Relaxed crystal structures

HfTiN2 (C2/m), relaxed in r2SCAN:
{"group": "C2/m", "cell": {"a": 10.297, "b": 3.108, "c": 5.418, "beta": 99.99}, "sites": [["Hf", "4i", 0.3773, 0, 0.1337], ["Ti", "4i", 0.1336, 0, 0.3842], ["N", "2a", 0, 0, 0], ["N", "2d", 0, 0.5, 0.5], ["N", "4i", 0.2527, 0, 0.7473]]}
